Relaxed crystal structures

BaCu2Au3 (P6/mmm), relaxed in r2SCAN:
{"group": "P6/mmm", "cell": {"a": 5.839, "c": 4.065}, "sites": [["Ba", "1a", 0, 0, 0], ["Cu", "2c", "1/3", "2/3", 0], ["Au", "3g", 0.5, 0, 0.5]]}

Ba2La2Cu5Au (P-3m1), relaxed in r2SCAN:
{"group": "P-3m1", "cell": {"a": 4.427, "c": 32.066}, "sites": [["Ba", "2d", "1/3", "2/3", 0.0668], ["Au", "2c", 0, 0, 0.1344], ["Cu", "2d", "2/3", "1/3", 0.1353], ["La", "2d", "1/3", "2/3", 0.1959], ["Cu", "2c", 0, 0, 0.2537], ["Cu", "2d", "2/3", "1/3", 0.2534], ["La", "2d", "1/3", "2/3", 0.3107], ["Cu", "2c", 0, 0, 0.3674], ["Cu", "2d", "2/3", "1/3", 0.3674], ["Ba", "2d", "1/3", "2/3", 0.4336]]}

Ba3Cu3AuSi2 (P-62m), relaxed in r2SCAN:
{"group": "P-62m", "cell": {"a": 7.474, "c": 4.796}, "sites": [["Ba", "3g", 0.6723, 0, 0.5], ["Cu", "3f", 0.3715, 0, 0], ["Au", "1a", 0, 0, 0], ["Si", "2c", "1/3", "2/3", 0]]}

SrCuAu (P63/mmc), relaxed in r2SCAN:
{"group": "P6_3/mmc", "cell": {"a": 4.456, "c": 8.278}, "sites": [["Sr", "2a", 0, 0, 0], ["Cu", "2c", "1/3", "2/3", 0.25], ["Au", "2d", "1/3", "2/3", 0.75]]}

CaCuAu (Pnma), relaxed in r2SCAN:
{"group": "Pnma", "cell": {"a": 7.103, "b": 4.444, "c": 7.631}, "sites": [["Ca", "4c", 0.0009, 0.25, 0.7024], ["Cu", "4c", 0.1801, 0.25, 0.083], ["Au", "4c", 0.2933, 0.25, 0.4074]]}

Ba2LaCu4Au (R-3m), relaxed in r2SCAN:
{"group": "R-3m", "cell": {"a": 4.423, "c": 36.613}, "sites": [["La", "3a", 0, 0, 0], ["Au", "3b", 0, 0, 0.5], ["Ba", "6c", 0, 0, 0.1097], ["Cu", "6c", 0, 0, 0.3811], ["Cu", "6c", 0, 0, 0.2855]]}

BaLa4Cu4Au (Cmcm), relaxed in PBEsol:
{"group": "Cmcm", "cell": {"a": 4.139, "b": 54.001, "c": 4.533}, "sites": [["Ba", "4c", 0, 0.0326, 0.25], ["Cu", "4c", 0, 0.0961, 0.25], ["La", "4c", 0, 0.2303, 0.25], ["Cu", "4c", 0, 0.2861, 0.25], ["La", "4c", 0, 0.4188, 0.25], ["Au", "4c", 0, 0.4819, 0.25], ["La", "4c", 0, 0.6357, 0.25], ["Cu", "4c", 0, 0.6915, 0.25], ["La", "4c", 0, 0.8248, 0.25], ["Cu", "4c", 0, 0.8808, 0.25]]}

Ba2La5Cu10Au2 (R-3m), relaxed in r2SCAN:
{"group": "R-3m", "cell": {"a": 4.401, "c": 82.797}, "sites": [["La", "3a", 0, 0, 0], ["La", "6c", 0, 0, 0.0453], ["La", "6c", 0, 0, 0.0905], ["Ba", "6c", 0, 0, 0.1409], ["Cu", "6c", 0, 0, 0.356], ["Cu", "6c", 0, 0, 0.6894], ["Cu", "6c", 0, 0, 0.4014], ["Cu", "6c", 0, 0, 0.7349], ["Au", "6c", 0, 0, 0.4479], ["Cu", "6c", 0, 0, 0.7808]]}

RbCu5Au4Ge4 (I4/mcm), relaxed in PBEsol:
{"group": "I4/mcm", "cell": {"a": 8.601, "c": 12.518}, "sites": [["Rb", "4a", 0, 0, 0.25], ["Cu", "4d", 0, 0.5, 0], ["Cu", "16k", 0.0502, 0.2027, 0], ["Au", "16l", 0.6288, 0.1288, 0.1788], ["Ge", "16l", 0.1782, 0.6782, 0.1092]]}

BaLa3Cu20Au4 (Pm), relaxed in PBEsol:
{"group": "Pm", "cell": {"a": 8.264, "b": 5.028, "c": 10.343, "beta": 89.94}, "sites": [["Ba", "1a", 0.2629, 0, 0.5628], ["La", "1a", 0.7613, 0, 0.9395], ["La", "1b", 0.7397, 0.5, 0.4346], ["La", "1b", 0.2399, 0.5, 0.0635], ["Au", "1a", 0.1419, 0, 0.8667], ["Au", "1a", 0.6489, 0, 0.64], ["Au", "1b", 0.8568, 0.5, 0.1374], ["Au", "1b", 0.3577, 0.5, 0.3603], ["Cu", "1a", 0.3155, 0, 0.2441], ["Cu", "1a", 0.8155, 0, 0.2536], ["Cu", "1b", 0.6864, 0.5, 0.7565], ["Cu", "1b", 0.1849, 0.5, 0.75], ["Cu", "1a", 0.0539, 0, 0.1098], ["Cu", "1a", 0.5595, 0, 0.3912], ["Cu", "1b", 0.9458, 0.5, 0.8933], ["Cu", "1b", 0.4541, 0.5, 0.6101], ["Cu", "1a", 0.4136, 0, 0.016], ["Cu", "1a", 0.9084, 0, 0.4838], ["Cu", "1b", 0.589, 0.5, 0.9856], ["Cu", "1b", 0.0806, 0.5, 0.5155], ["Cu", "2c", 0.0646, 0.2514, 0.3116], ["Cu", "2c", 0.566, 0.2496, 0.1874], ["Cu", "2c", 0.9342, 0.2508, 0.6894], ["Cu", "2c", 0.4362, 0.2512, 0.815]]}

RbBa2La5Cu10Au2 (R-3m), relaxed in r2SCAN:
{"group": "R-3m", "cell": {"a": 4.413, "c": 95.797}, "sites": [["La", "3a", 0, 0, 0], ["Rb", "3b", 0, 0, 0.5], ["La", "6c", 0, 0, 0.039], ["La", "6c", 0, 0, 0.0779], ["Ba", "6c", 0, 0, 0.121], ["Cu", "6c", 0, 0, 0.3529], ["Cu", "6c", 0, 0, 0.6862], ["Cu", "6c", 0, 0, 0.3919], ["Cu", "6c", 0, 0, 0.7254], ["Au", "6c", 0, 0, 0.432], ["Cu", "6c", 0, 0, 0.7649]]}

CsBa2La11Cu20Au4 (R-3m), relaxed in PBEsol:
{"group": "R-3m", "cell": {"a": 4.365, "c": 160.984}, "sites": [["La", "3a", 0, 0, 0], ["Cs", "3b", 0, 0, 0.5], ["La", "6c", 0, 0, 0.0228], ["La", "6c", 0, 0, 0.0469], ["La", "6c", 0, 0, 0.0696], ["La", "6c", 0, 0, 0.0924], ["La", "6c", 0, 0, 0.115], ["Ba", "6c", 0, 0, 0.1401], ["Cu", "6c", 0, 0, 0.3446], ["Cu", "6c", 0, 0, 0.678], ["Au", "6c", 0, 0, 0.3682], ["Cu", "6c", 0, 0, 0.7015], ["Cu", "6c", 0, 0, 0.3917], ["Cu", "6c", 0, 0, 0.725], ["Cu", "6c", 0, 0, 0.4143], ["Cu", "6c", 0, 0, 0.7477], ["Cu", "6c", 0, 0, 0.437], ["Cu", "6c", 0, 0, 0.7704], ["Au", "6c", 0, 0, 0.4604], ["Cu", "6c", 0, 0, 0.7934]]}

CsBa2La18Cu32Au6 (R-3m), relaxed in r2SCAN:
{"group": "R-3m", "cell": {"a": 4.39, "c": 246.618}, "sites": [["Cs", "3b", 0, 0, 0.5], ["Ba", "6c", 0, 0, 0.1485], ["La", "6c", 0, 0, 0.0077], ["La", "6c", 0, 0, 0.0229], ["La", "6c", 0, 0, 0.0391], ["La", "6c", 0, 0, 0.0543], ["La", "6c", 0, 0, 0.0697], ["La", "6c", 0, 0, 0.0849], ["La", "6c", 0, 0, 0.1011], ["La", "6c", 0, 0, 0.1164], ["La", "6c", 0, 0, 0.1316], ["Cu", "6c", 0, 0, 0.3333], ["Cu", "6c", 0, 0, 0.3486], ["Cu", "6c", 0, 0, 0.6819], ["Au", "6c", 0, 0, 0.3643], ["Cu", "6c", 0, 0, 0.6977], ["Cu", "6c", 0, 0, 0.3801], ["Cu", "6c", 0, 0, 0.7134], ["Cu", "6c", 0, 0, 0.3954], ["Cu", "6c", 0, 0, 0.7287], ["Cu", "6c", 0, 0, 0.4106], ["Cu", "6c", 0, 0, 0.744], ["Au", "6c", 0, 0, 0.4264], ["Cu", "6c", 0, 0, 0.7597], ["Cu", "6c", 0, 0, 0.4421], ["Cu", "6c", 0, 0, 0.7754], ["Cu", "6c", 0, 0, 0.4574], ["Cu", "6c", 0, 0, 0.7907], ["Au", "6c", 0, 0, 0.473], ["Cu", "6c", 0, 0, 0.8063]]}

RbBa2La18Cu32Au6 (R-3m), relaxed in r2SCAN:
{"group": "R-3m", "cell": {"a": 4.389, "c": 245.986}, "sites": [["Rb", "3b", 0, 0, 0.5], ["Ba", "6c", 0, 0, 0.1489], ["La", "6c", 0, 0, 0.0077], ["La", "6c", 0, 0, 0.023], ["La", "6c", 0, 0, 0.0392], ["La", "6c", 0, 0, 0.0545], ["La", "6c", 0, 0, 0.0699], ["La", "6c", 0, 0, 0.0852], ["La", "6c", 0, 0, 0.1014], ["La", "6c", 0, 0, 0.1167], ["La", "6c", 0, 0, 0.132], ["Cu", "6c", 0, 0, 0.3333], ["Cu", "6c", 0, 0, 0.3486], ["Cu", "6c", 0, 0, 0.682], ["Au", "6c", 0, 0, 0.3644], ["Cu", "6c", 0, 0, 0.6978], ["Cu", "6c", 0, 0, 0.3802], ["Cu", "6c", 0, 0, 0.7135], ["Cu", "6c", 0, 0, 0.3955], ["Cu", "6c", 0, 0, 0.7289], ["Cu", "6c", 0, 0, 0.4108], ["Cu", "6c", 0, 0, 0.7442], ["Au", "6c", 0, 0, 0.4266], ["Cu", "6c", 0, 0, 0.7599], ["Cu", "6c", 0, 0, 0.4424], ["Cu", "6c", 0, 0, 0.7758], ["Cu", "6c", 0, 0, 0.4577], ["Cu", "6c", 0, 0, 0.7911], ["Au", "6c", 0, 0, 0.4735], ["Cu", "6c", 0, 0, 0.8067]]}
